Relaxed surfaces of CaPd3N (Pm-3m)

Miller indices refer to the conventional cell with roughly a = 4.2 Å. A slab's termination, or an adsorbate's site, needn't be the most stable one. Unless it was free, the lattice is the bulk crystal's, which may come from another functional.

A (111) slab (12 Ca, 12 N and 36 Pd atoms), relaxed in r2SCAN:
60
Lattice="6.0061 0 0 0 10.4028 0 0 0 29.7318" pbc="T T F"
Ca 0 3.764 8.338
N 0 10.279 8.311
Ca 3.003 8.711 8.464
Pd 1.431 1.128 8.792
Pd 4.575 1.128 8.792
Pd 3.003 3.683 8.786
Pd 1.638 6.076 8.874
Pd 4.369 6.076 8.874
Pd 0 8.45 8.863
N 3.003 1.928 9.868
N 0 6.782 9.978
Pd 3.003 0.054 11.098
Ca 0 10.397 11.116
Pd 1.482 2.613 11.204
Pd 4.524 2.613 11.204
Ca 3.003 5.208 11.242
Pd 1.508 7.834 11.216
Pd 4.498 7.834 11.216
Pd 0 5.172 11.255
N 3.003 8.74 12.388
N 0 3.445 12.457
Pd 0 1.709 13.646
Ca 3.003 1.747 13.607
Ca 0 6.951 13.645
Pd 3.003 6.979 13.645
Pd 1.504 9.545 13.626
Pd 4.502 9.545 13.626
Pd 1.485 4.349 13.688
Pd 4.521 4.349 13.688
N 3.003 5.235 14.874
N 0 10.369 14.857
Pd 1.518 0.852 16.044
Pd 4.488 0.852 16.044
Ca 0 3.455 16.124
Pd 3.003 3.492 16.086
Pd 1.499 6.06 16.106
Pd 4.507 6.06 16.106
Pd 0 8.626 16.087
Ca 3.003 8.653 16.087
N 3.003 1.757 17.275
N 0 6.864 17.344
Pd 3.003 0.03 18.477
Pd 1.521 2.588 18.528
Pd 4.485 2.588 18.528
Pd 1.495 7.77 18.516
Pd 4.511 7.77 18.516
Ca 0 10.396 18.49
Pd 0 5.148 18.634
Ca 3.003 5.207 18.616
N 3.003 8.822 19.754
N 0 3.273 19.864
Pd 0 1.519 20.946
Pd 1.572 4.073 20.94
Pd 4.434 4.073 20.94
Pd 3.003 7.154 20.869
Pd 1.366 9.528 20.858
Pd 4.641 9.528 20.858
Ca 0 6.893 21.268
Ca 3.003 1.437 21.394
N 3.003 5.325 21.42

A (111) slab (6 Ca, 6 N and 18 Pd atoms), relaxed in r2SCAN with the first 10 atoms held:
30
Lattice="6.0061 0 0 3.003 5.2014 0 0 0 28.5058" pbc="T T F"
Ca 0 0 12.414
Pd 3.003 0 12.414
Pd 1.502 2.601 12.414
Pd 4.505 2.601 12.414
N 3.003 1.734 13.64
Pd 1.502 0.867 14.866
Pd 4.505 0.867 14.866
Pd 3.003 3.468 14.866
Ca 6.006 3.468 14.866
N 0 0 16.092
Ca 6.006 3.468 7.208
Pd 1.591 0.919 7.685
Pd 4.415 0.919 7.685
Pd 3.003 3.364 7.685
N 0 0 8.7
Ca 3.003 1.734 10.007
Pd 6.006 1.728 9.978
Pd 4.499 4.338 9.978
Pd 7.513 4.338 9.978
N 6.006 3.468 11.21
Pd 6.006 1.714 17.314
Pd 4.487 4.344 17.314
Pd 7.525 4.344 17.314
Ca 3.003 1.734 17.384
N 6.006 3.468 18.508
Pd 4.582 2.645 19.766
Pd 7.43 2.645 19.766
Pd 6.006 5.112 19.766
Ca 0 0 20.112
N 3.003 1.734 20.385

A (221) slab (8 Ca, 8 N and 24 Pd atoms), relaxed in r2SCAN with the first 15 atoms held:
40
Lattice="6.0061 0 0 3.003 9.0091 0 0 0 25.6373" pbc="T T F"
N 3.003 0 11.049
Pd 1.502 4.505 11.049
Pd 4.505 4.505 11.049
Pd 3.003 2.002 11.757
Ca 6.006 2.002 11.757
N 3.003 4.004 12.465
Pd 4.505 8.509 12.465
Pd 7.508 8.509 12.465
Pd 3.003 6.006 13.173
Ca 6.006 6.006 13.173
Pd 1.502 3.504 13.88
Pd 4.505 3.504 13.88
N 3.003 8.008 13.88
Ca 3.003 1.001 14.588
Pd 6.006 1.001 14.588
Ca 6.011 7.858 7.465
Pd 2.973 8.133 7.895
Pd 7.629 5.64 8.321
Pd 4.436 5.715 8.368
N 5.973 1.134 8.569
Ca 3.16 3.155 8.597
Pd 6.203 3.093 8.911
Pd 4.381 0.58 9.603
Pd 1.638 0.716 9.571
N 6.038 5.038 9.559
Pd 5.97 6.991 10.42
Ca 2.984 7.051 10.413
Pd 4.424 7.506 15.35
Pd 7.682 7.549 15.365
N 5.16 3.841 15.836
Pd 6.789 2.805 16.37
Ca 3.049 4.996 16.395
Pd 6.07 5.544 16.435
Pd 4.159 2.286 16.755
N 2.264 1.706 17.064
N 6.965 7.139 17.217
Pd 6.055 8.898 17.262
Ca 0.145 0.242 17.636
Pd 4.482 6.857 18.142
Pd 7.948 6.651 18.755

A (211) slab (6 Ca, 6 N and 18 Pd atoms), relaxed in r2SCAN with the first 13 atoms held:
30
Lattice="6.0061 0 0 0 7.3559 0 0 0 25.4228" pbc="T T F"
Pd 0 0 10.978
Ca 3.003 0 10.978
N 3.003 3.678 10.978
Pd 1.502 2.452 11.845
Pd 4.505 2.452 11.845
N 0 1.226 12.711
Ca 0 4.904 12.711
Pd 3.003 4.904 12.711
Pd 1.502 0 13.578
Pd 4.505 0 13.578
Pd 0 2.452 14.445
Ca 3.003 2.452 14.445
N 3.003 6.13 14.445
Ca 3.003 4.898 7.536
Pd 0 5.167 7.529
Pd 1.605 7.323 8.567
Pd 4.401 7.323 8.567
Ca 0 2.385 8.772
Pd 3.003 2.342 9.26
N 0 6.067 9.293
Pd 1.438 4.738 10.092
Pd 4.568 4.738 10.092
Pd 1.497 4.992 15.33
Pd 4.509 4.992 15.33
N 0 3.807 16.117
Pd 3.003 7.28 16.11
Ca 0 0.088 16.469
Pd 1.572 2.79 16.921
Pd 4.434 2.79 16.921
N 3.003 1.5 17.186

A (110) slab (10 Ca, 10 N and 30 Pd atoms), relaxed in r2SCAN:
50
Lattice="6.0061 0 0 0 8.4939 0 0 0 30.0352" pbc="T T F"
Ca 3.003 0.263 7.455
Pd 0 0.186 7.68
N 0 6.815 8.145
Pd 1.669 6.517 9.008
Pd 4.337 6.517 9.008
Pd 1.461 1.929 9.151
Pd 4.545 1.929 9.151
Ca 0 4.249 10.035
Pd 3.003 4.181 10.291
N 3.003 6.252 10.534
N 3.003 2.141 10.581
Ca 0 8.415 10.598
Pd 3.003 8.476 10.725
Pd 1.489 2.114 12.028
Pd 4.517 2.114 12.028
Pd 1.5 6.297 12.008
Pd 4.506 6.297 12.008
Pd 0 4.207 13.353
Ca 3.003 4.208 13.441
N 0 2.091 13.538
N 0 6.317 13.507
Pd 0 8.448 13.613
Ca 3.003 8.437 13.607
Pd 1.517 2.074 15.008
Pd 4.489 2.074 15.008
Pd 1.486 6.321 15.027
Pd 4.52 6.321 15.027
Ca 0 4.19 16.429
Pd 3.003 4.201 16.422
N 3.003 2.07 16.529
N 3.003 6.337 16.497
Ca 0 8.455 16.594
Pd 3.003 8.454 16.682
Pd 1.503 2.05 18.028
Pd 4.503 2.05 18.028
Pd 1.514 6.361 18.007
Pd 4.492 6.361 18.007
Pd 0 4.229 19.311
Ca 3.003 4.168 19.438
N 0 2.005 19.501
N 0 6.388 19.455
Pd 0 8.428 19.744
Ca 3.003 0.002 20
Pd 1.542 6.176 20.884
Pd 4.464 6.176 20.884
Pd 1.334 2.27 21.027
Pd 4.672 2.27 21.027
N 3.003 2.568 21.89
Pd 3.003 4.433 22.355
Ca 0 4.51 22.58
